Relaxed structures: Im-3m Li(100) on P4/mmm CoPt(100)

5 cells of Li(100) on 6 of CoPt(100), with [012] along [001]; the film is strained by +3.2% and −4.5% in the plane and +1.7% along its normal. The learned potential PET-MAD placed the film on the substrate, for up to three pairs of terminations. DFT then relaxed up to 6 Å on each side of the interface, with the rest of the substrate held and the rest of the film rigid, and the same atoms of each slab alone.

The interface (Co30Li35Pt30), relaxed in r2SCAN+rVV10:
95
Lattice="0 7.4224 0 -8.0157 0 0 0 0 36" pbc="T T F"
Co -5.344 0 6.5
Co -2.672 0 6.5
Co 0 0 6.5
Co -5.344 3.711 6.5
Co -2.672 3.711 6.5
Co 0 3.711 6.5
Pt -6.68 1.856 7.836
Pt -4.008 1.856 7.836
Pt -1.336 1.856 7.836
Pt -6.68 5.567 7.836
Pt -4.008 5.567 7.836
Pt -1.336 5.567 7.836
Co -5.344 0 9.172
Co -2.672 0 9.172
Co 0 0 9.172
Co -5.344 3.711 9.172
Co -2.672 3.711 9.172
Co 0 3.711 9.172
Pt -6.68 1.856 10.508
Pt -4.008 1.856 10.508
Pt -1.336 1.856 10.508
Pt -6.68 5.567 10.508
Pt -4.008 5.567 10.508
Pt -1.336 5.567 10.508
Co -5.344 0 11.844
Co -2.672 0 11.844
Co 0 0 11.844
Co -5.344 3.711 11.844
Co -2.672 3.711 11.844
Co 0 3.711 11.844
Pt -6.68 1.856 13.18
Pt -4.008 1.856 13.18
Pt -1.336 1.856 13.18
Pt -6.68 5.567 13.18
Pt -4.008 5.567 13.18
Pt -1.336 5.567 13.18
Co -5.342 0 14.521
Co -2.68 0.002 14.484
Co -8.004 3.713 14.485
Co -5.342 3.71 14.518
Co -2.687 3.71 14.489
Co -8.012 7.419 14.482
Pt -6.686 1.854 15.838
Pt -1.341 1.856 15.817
Pt -4.003 5.57 15.84
Pt -1.334 5.565 15.825
Pt -4.011 1.85 15.873
Pt -6.678 5.57 15.866
Co -2.684 0.003 17.132
Co -5.335 3.711 17.14
Co -2.664 3.705 17.137
Co -0.011 3.715 17.127
Co -8.003 7.419 17.119
Co -5.347 0.001 17.188
Pt -1.319 1.825 18.496
Pt -6.656 1.878 18.541
Pt -4.028 5.558 18.537
Pt -1.359 5.592 18.515
Pt -4.001 1.847 18.611
Pt -6.692 5.567 18.589
Li -0.021 3.715 19.644
Li -7.934 0.051 19.654
Li -5.326 3.735 19.67
Li -2.619 3.674 19.657
Li -2.713 7.395 19.688
Li -5.343 7.398 19.887
Li -1.533 1.704 21.032
Li -0.825 5.696 21
Li -6.732 2.148 21.116
Li -3.726 5.316 21.093
Li -4.12 2.027 21.825
Li -6.316 5.3 21.985
Li -1.224 3.713 22.807
Li -7.705 0.505 22.86
Li -2.678 6.87 22.861
Li -2.008 1.469 24.303
Li -6.817 2.953 24.303
Li -3.611 4.438 24.303
Li -0.405 5.922 24.303
Li -5.214 7.407 24.303
Li -7.622 0.728 26.015
Li -4.415 2.213 26.015
Li -1.209 3.697 26.015
Li -6.018 5.182 26.015
Li -2.812 6.666 26.015
Li -2.011 1.477 27.724
Li -6.821 2.961 27.724
Li -3.614 4.446 27.724
Li -0.408 5.93 27.724
Li -5.217 7.415 27.724
Li -7.626 0.736 29.596
Li -4.42 2.221 29.596
Li -1.214 3.705 29.596
Li -6.023 5.19 29.596
Li -2.817 6.674 29.596

The strained slab of Im-3m Li(100) alone (Li35), relaxed in r2SCAN+rVV10:
35
Lattice="0 7.4224 0 -8.0157 0 0 0 0 24" pbc="T T F"
Li -7.633 0.746 6.712
Li -4.412 2.23 6.723
Li -1.218 3.723 6.721
Li -6.029 5.19 6.718
Li -2.828 6.686 6.719
Li -2.004 1.483 8.588
Li -6.829 2.965 8.588
Li -3.616 4.452 8.588
Li -0.413 5.939 8.586
Li -5.227 7.418 8.581
Li -7.614 0.737 10.287
Li -4.415 2.216 10.284
Li -1.211 3.705 10.287
Li -6.015 5.186 10.287
Li -2.82 6.677 10.287
Li -2.008 1.471 11.994
Li -6.817 2.956 11.994
Li -3.611 4.44 11.994
Li -0.405 5.925 11.994
Li -5.214 7.409 11.994
Li -7.621 0.731 13.707
Li -4.415 2.215 13.707
Li -1.209 3.7 13.707
Li -6.018 5.184 13.707
Li -2.812 6.669 13.707
Li -2.011 1.479 15.415
Li -6.82 2.964 15.415
Li -3.614 4.448 15.415
Li -0.408 5.933 15.415
Li -5.217 7.417 15.415
Li -7.626 0.739 17.288
Li -4.42 2.223 17.288
Li -1.213 3.708 17.288
Li -6.023 5.192 17.288
Li -2.816 6.677 17.288

The interface (Co30Li35Pt30), relaxed in r2SCAN+rVV10:
95
Lattice="0 7.4224 0 -8.0157 0 0 0 0 38.4" pbc="T T F"
Pt -6.68 1.856 7.641
Pt -4.008 1.856 7.641
Pt -1.336 1.856 7.641
Pt -6.68 5.567 7.641
Pt -4.008 5.567 7.641
Pt -1.336 5.567 7.641
Co -5.344 0 8.977
Co -2.672 0 8.977
Co 0 0 8.977
Co -5.344 3.711 8.977
Co -2.672 3.711 8.977
Co 0 3.711 8.977
Pt -6.68 1.856 10.313
Pt -4.008 1.856 10.313
Pt -1.336 1.856 10.313
Pt -6.68 5.567 10.313
Pt -4.008 5.567 10.313
Pt -1.336 5.567 10.313
Co -5.344 0 11.649
Co -2.672 0 11.649
Co 0 0 11.649
Co -5.344 3.711 11.649
Co -2.672 3.711 11.649
Co 0 3.711 11.649
Pt -6.68 1.856 12.985
Pt -4.008 1.856 12.985
Pt -1.336 1.856 12.985
Pt -6.68 5.567 12.985
Pt -4.008 5.567 12.985
Pt -1.336 5.567 12.985
Co -5.344 0 14.321
Co -2.672 0 14.321
Co 0 0 14.321
Co -5.344 3.711 14.321
Co -2.672 3.711 14.321
Co 0 3.711 14.321
Pt -1.339 1.85 15.646
Pt -1.337 5.571 15.637
Pt -6.679 1.849 15.672
Pt -4.014 1.864 15.665
Pt -6.679 5.572 15.685
Pt -4.015 5.556 15.665
Co -0.035 3.709 16.925
Co -2.678 7.421 16.914
Co -5.337 3.711 16.975
Co -2.702 3.708 16.977
Co -8.013 7.419 16.988
Co -5.38 7.421 16.976
Pt -1.367 1.852 18.325
Pt -1.366 5.56 18.301
Pt -4.034 1.751 18.374
Pt -6.711 1.971 18.391
Pt -6.716 5.442 18.43
Pt -4.038 5.663 18.375
Co -5.135 3.708 19.544
Co -2.585 7.403 19.527
Co -7.991 0.018 19.552
Co -2.728 3.708 19.616
Co -0.185 3.71 19.569
Co -5.606 7.414 19.555
Li -1.298 5.649 20.801
Li -4.066 1.488 20.898
Li -1.389 1.801 20.863
Li -6.624 2.199 20.942
Li -4.075 5.766 20.927
Li -6.635 5.295 21.096
Li -7.496 0.233 22.169
Li -4.106 3.486 22.199
Li -1.097 3.821 22.374
Li -2.427 7.235 22.455
Li -5.042 0.294 23.654
Li -6.607 3.293 23.785
Li -1.846 1.852 24.153
Li -3.339 4.965 24.207
Li -0.267 6.086 24.186
Li -7.435 1.076 25.803
Li -4.228 2.56 25.803
Li -1.022 4.045 25.803
Li -5.831 5.529 25.803
Li -2.625 7.014 25.803
Li -5.032 0.335 27.516
Li -1.826 1.82 27.516
Li -6.636 3.304 27.516
Li -3.429 4.789 27.516
Li -0.223 6.273 27.516
Li -7.438 1.084 29.224
Li -4.231 2.568 29.224
Li -1.025 4.053 29.224
Li -5.835 5.537 29.224
Li -2.628 7.022 29.224
Li -5.037 0.344 31.096
Li -1.831 1.828 31.096
Li -6.64 3.312 31.096
Li -3.434 4.797 31.096
Li -0.228 6.282 31.096
